Relaxed point defects in La4Nd4O7S4 (Cm)

Each is one defect in a periodic cell, named by the atoms that it adds and removes. Nearby atoms may have rearranged, and its site needn't be the most stable one. Unless it was free, the lattice is the bulk crystal's, which may come from another functional.

S in place of one Nd atom (La12Nd11O21S13, charge -1), loosely relaxed in r2SCAN:
57
Lattice="-6.8923 0 6.9649 6.8936 0 6.9639 -6.8929 12.0571 0.0005" pbc="T T T"
O -0.73 2.003 1.03
Nd -3.103 6.06 1.083
S -5.065 7.994 2.278
S -5 12.056 2.25
O -2.478 2.048 3.309
La -6.93 10.141 3.332
La -0.049 2.042 3.365
O -2.539 6.012 3.407
La -0.159 6.046 3.485
O -2.535 9.99 3.453
O -0.673 0.076 4.45
Nd -3.213 3.966 4.417
Nd -3.074 0.028 4.561
Nd -3.15 7.993 4.609
O -0.78 8.061 4.611
Nd -3.231 11.885 4.593
O -0.904 4.006 4.791
S 2.093 2.059 5.506
S -5.033 2.031 5.586
S -5.016 9.972 5.728
S -4.934 5.954 5.792
S 1.873 6.067 5.771
O -9.251 11.662 6.656
La -6.973 11.963 6.821
La -6.951 4.033 6.89
O 4.392 4.067 6.904
O -9.369 8.066 6.893
O -2.543 8.068 6.937
La -0.123 8.061 6.915
O -2.503 12.033 6.853
La 0.004 3.937 6.969
La -6.975 8.027 7.034
O -0.057 1.852 7.857
Nd 3.793 2.01 7.976
O -0.783 6.085 7.966
O -0.726 10.11 8.024
O -7.648 6.07 8.091
Nd -10.014 10.08 8.054
Nd -3.098 10.06 8.072
Nd -3.18 6.111 8.228
O -7.602 9.988 8.164
S -2.127 3.52 8.92
S 1.958 4.061 9.174
S -4.95 11.984 9.226
S -5.225 4.196 9.334
S -5.022 8.073 9.278
La 0.019 2.047 10.199
La -0.137 5.866 10.272
O -2.429 10.041 10.38
La -7.019 10.077 10.395
O -2.478 6.286 10.495
O -0.912 0.179 11.369
Nd -3.134 4.23 11.507
O -0.753 4.001 11.605
Nd -3.161 8.175 11.605
S -5.083 10.103 12.696
La -0.07 0.067 13.801

S in place of one Nd atom (La12Nd11O21S13, charge -3), relaxed in r2SCAN:
57
Lattice="-6.8923 0 6.9649 6.8936 0 6.9639 -6.8929 12.0571 0.0005" pbc="T T T"
O -0.636 2.131 1.116
Nd -3.063 6.052 1.087
S 1.98 0.001 2.177
S -5.021 7.98 2.247
La 0.028 1.964 3.364
O -2.445 5.967 3.422
La -6.86 10.096 3.368
O -2.412 2.059 3.456
Nd -3.043 0.001 4.523
O -0.651 0.002 4.499
Nd -3.137 4.015 4.556
Nd -3.078 8.007 4.573
O -0.658 7.955 4.647
S -5.015 1.992 5.676
S 1.92 2.115 5.736
S -4.985 6.03 5.736
S 1.908 6.027 5.733
S -4.974 9.943 5.736
O -2.429 0.002 6.786
La 0.044 0.001 6.814
O -2.437 4.026 6.8
O -9.336 8.034 6.806
La -6.93 4.05 6.901
La -0.036 4 6.933
O 4.442 4.071 6.913
O -2.451 7.986 6.917
La -0.036 8.009 6.902
La -6.935 8.059 6.936
La 6.814 -0.001 7.033
O 4.602 0.001 7.643
O -0.647 1.969 7.908
O -7.54 10.094 7.907
Nd -3.06 2.007 7.973
Nd -9.954 10.054 7.977
Nd 3.838 2.043 8.079
Nd -3.059 6.004 8.051
O -0.707 5.994 8.064
O -7.603 6.063 8.061
O -0.635 9.928 8.084
Nd -3.052 10.014 8.084
S -5.02 4.081 9.21
S 1.954 4.063 9.196
S -4.937 8.001 9.196
S 1.845 0.002 9.255
O -2.306 2.662 9.968
O -9.196 9.393 9.968
La -0.107 2.138 10.272
La -0.065 5.971 10.348
La -6.956 6.09 10.343
La -7 9.919 10.272
O -2.446 6.095 10.387
O -2.409 10 10.423
S -1.363 0.003 11.523
Nd -3.079 4.051 11.537
Nd -3.138 8.047 11.522
O -0.659 4.103 11.608
S -5.015 10.068 12.642

S in place of one Nd atom (La12Nd11O21S13, charge -5), loosely relaxed in r2SCAN:
57
Lattice="-6.8923 0 6.9649 6.8936 0 6.9639 -6.8929 12.0571 0.0005" pbc="T T T"
O -0.7 1.959 0.98
Nd -3.086 5.988 1.02
S -4.877 11.989 2.223
S -4.96 8.015 2.253
La -0.014 1.91 3.261
O -2.428 1.977 3.283
O -2.477 5.993 3.298
La -6.903 10.106 3.331
O -2.426 9.94 3.422
O -0.653 0 4.435
Nd -3.14 3.979 4.447
Nd -9.941 12.043 4.527
Nd -3.063 7.934 4.584
O -0.707 7.965 4.587
Nd -3.123 11.952 4.589
S -5.012 1.959 5.558
S 1.904 1.999 5.607
S 1.874 5.963 5.709
S -5.036 6.057 5.718
S -4.978 9.932 5.711
O -2.091 4.927 6.158
O -9.239 11.64 6.621
O -9.332 8.002 6.844
La -6.932 11.978 6.818
La -0.134 3.948 6.95
La -6.903 3.977 6.865
O 4.425 4.002 6.904
La -0.045 8.007 6.871
O -2.467 8.07 6.86
O -2.428 11.943 6.892
La -6.959 7.999 6.974
O -0.17 1.781 7.904
Nd 3.822 1.961 7.924
O -7.617 6.002 8.005
Nd -3.03 5.956 8.024
Nd -9.95 10.043 8.029
O -0.664 10.024 8.036
O -0.623 6.22 8.101
O -7.566 9.972 8.092
Nd -3.049 9.991 8.055
S -2.044 3.557 8.934
S 1.971 4.013 9.123
S -4.902 7.988 9.18
S -4.923 11.936 9.206
S -5.174 4.122 9.282
La -0.096 2.04 10.251
La -0.095 5.907 10.305
La -6.992 6.027 10.312
La -6.946 9.874 10.313
O -2.396 9.995 10.355
O -2.434 6.194 10.517
O -2.019 1.812 11.494
Nd -3.016 3.939 11.476
Nd -3.139 8.067 11.535
O -0.596 4.149 11.652
S -5.018 10.04 12.668
La -6.917 12.028 13.858

S in place of one Nd atom (La12Nd11O21S13, charge -4, atomic moments summing to 0.4 μB), loosely relaxed in r2SCAN:
57
Lattice="-6.8923 0 6.9649 6.8936 0 6.9639 -6.8929 12.0571 0.0005" pbc="T T T"
O -0.698 1.932 1.016
Nd -3.083 5.995 1.025
S -4.959 8.014 2.244
S -4.922 11.988 2.225
La 0.026 1.894 3.271
O -2.401 2.055 3.343
O -2.475 5.962 3.3
La -6.909 10.078 3.338
O -2.451 9.916 3.412
O -7.55 12.052 4.422
Nd -3.221 3.994 4.461
O -0.704 7.976 4.546
Nd -9.938 12.043 4.535
Nd -3.062 7.939 4.579
Nd -3.096 11.958 4.577
S -5.028 1.966 5.568
S 1.91 1.989 5.578
S -5.011 6.011 5.73
S 1.873 5.964 5.703
S -4.969 9.94 5.704
O -1.988 4.916 6.07
O -9.228 11.646 6.623
O -9.343 7.998 6.838
La -6.932 11.973 6.844
La -6.927 3.965 6.856
O 4.43 4.006 6.924
La -6.957 7.989 6.939
La -0.049 8.008 6.861
O -2.458 8.053 6.866
O -2.449 11.949 6.907
La -0.092 3.957 6.964
O -0.124 1.82 7.875
Nd 3.832 1.963 7.939
O -7.609 6.024 8.022
Nd -3.013 5.952 8.006
Nd -9.941 10.044 8.031
Nd -3.055 9.993 8.05
O -0.669 10.033 8.035
O -0.625 6.196 8.101
O -7.56 9.92 8.085
S -2.096 3.5 8.901
S 1.949 4.025 9.133
S -4.95 7.983 9.181
S -4.906 11.951 9.206
S -5.209 4.103 9.303
La -0.108 2.018 10.241
La -0.1 5.95 10.318
La -6.988 6.046 10.328
La -6.952 9.953 10.321
O -2.412 9.981 10.358
O -2.459 6.193 10.46
Nd -3.01 3.946 11.482
Nd -3.14 8.059 11.535
O -1.958 1.819 11.619
O -0.617 4.185 11.635
S -5.018 10.044 12.662
La -6.928 12.023 13.839

S in place of one O atom (La12Nd12O20S13, charge -2), loosely relaxed in r2SCAN:
57
Lattice="-6.8923 0 6.9649 6.8936 0 6.9639 -6.8929 12.0571 0.0005" pbc="T T T"
O -0.633 2.01 1.044
Nd -3 6.012 1.1
S -4.952 7.977 2.303
S -4.892 12.051 2.281
La -0.011 1.934 3.343
O -2.395 2.015 3.309
La -6.892 10.119 3.338
O -2.397 5.938 3.472
O -2.384 10.061 3.504
Nd -3.089 0.006 4.288
O -0.66 0.005 4.487
Nd 3.777 0 4.562
Nd -3.089 3.984 4.554
Nd -3.013 7.982 4.574
O -0.657 8.013 4.64
S -4.986 2.028 5.659
S 1.955 2.055 5.7
S -4.952 6.05 5.735
S 1.951 6.012 5.735
S -4.94 9.999 5.706
La 0.1 0.01 6.831
O -2.405 4.109 6.776
O -9.275 7.962 6.789
O -2.333 12.049 6.808
S -2.615 0.006 6.87
La -6.864 4.011 6.89
O 4.476 4.018 6.872
O -2.414 8.039 6.875
La 0.025 8.035 6.879
La -13.732 12.053 6.929
La -0.022 4.032 6.996
La -6.922 8.023 7.014
O -0.613 1.969 8.027
Nd 3.887 2.033 7.97
O -7.536 5.959 8.022
O -0.636 6.109 8.031
Nd -3.002 10.016 7.983
O -0.628 10.044 8.019
O -7.514 10.101 8.027
Nd -2.99 6.033 8.086
Nd -3.017 2.274 8.206
Nd -9.923 9.812 8.207
S -4.938 12.054 9.113
S 2.04 4.013 9.171
S -4.85 8.043 9.171
S -4.951 4.083 9.278
La -0.037 2.146 10.29
La -0.031 5.911 10.318
La -6.919 6.13 10.315
La -6.925 9.92 10.291
O -2.384 10.008 10.3
O -2.383 1.966 10.485
O -2.382 6.137 10.451
Nd -3.004 4.074 11.522
Nd -3.126 8.08 11.531
O -0.647 4.058 11.625
S -4.998 10.028 12.628

S in place of one O atom (La12Nd12O20S13, charge -1, atomic moments summing to 0.5 μB), relaxed in r2SCAN:
57
Lattice="-6.8923 0 6.9649 6.8936 0 6.9639 -6.8929 12.0571 0.0005" pbc="T T T"
O -0.631 2.018 1.054
Nd -2.997 6.02 1.117
S 1.993 0.005 2.279
S -4.955 7.971 2.302
O -2.393 2.039 3.336
La -6.89 10.118 3.341
La -0.004 1.942 3.353
O -2.384 5.915 3.481
O -2.389 10.095 3.528
Nd -9.969 12.05 4.289
O -7.545 12.052 4.49
Nd 3.799 0.018 4.551
Nd -3.108 3.984 4.575
Nd -3.004 7.997 4.55
O -0.646 8.008 4.644
S -4.982 2.02 5.673
S 1.955 2.054 5.707
S -4.944 6.048 5.729
S 1.948 6.012 5.727
S -4.939 10.011 5.7
La 0.121 0.002 6.848
O 4.548 0.004 6.817
O -9.283 7.969 6.772
La -6.852 -0.001 6.942
La -6.871 4.011 6.869
O 4.477 4.016 6.87
O -2.398 4.087 6.87
O -2.413 8.04 6.874
La 0.029 8.035 6.881
S -9.486 12.032 6.875
La -0.01 4.03 6.966
La -6.913 8.023 6.998
Nd 3.892 2.037 7.989
O -7.535 5.939 8.017
Nd -3.021 6.082 8.047
O -0.655 6.06 8.046
Nd -3 10.028 7.974
O -0.631 10.04 8.01
O -7.492 10.073 8.018
O -0.649 2.036 8.055
Nd -3.064 2.222 8.175
Nd -9.903 9.77 8.215
S 1.95 0.004 9.126
S 2.034 4.017 9.179
S -4.866 8.053 9.17
S -4.951 4.086 9.261
La -0.014 2.106 10.314
La -0.012 5.952 10.328
La -6.928 6.141 10.307
La -6.91 9.934 10.307
O -2.387 10.01 10.296
O -2.389 2.052 10.429
O -2.386 6.073 10.393
Nd -3.114 8.054 11.514
Nd -3.033 4.072 11.567
O -0.661 4.051 11.557
S -4.992 10.023 12.626
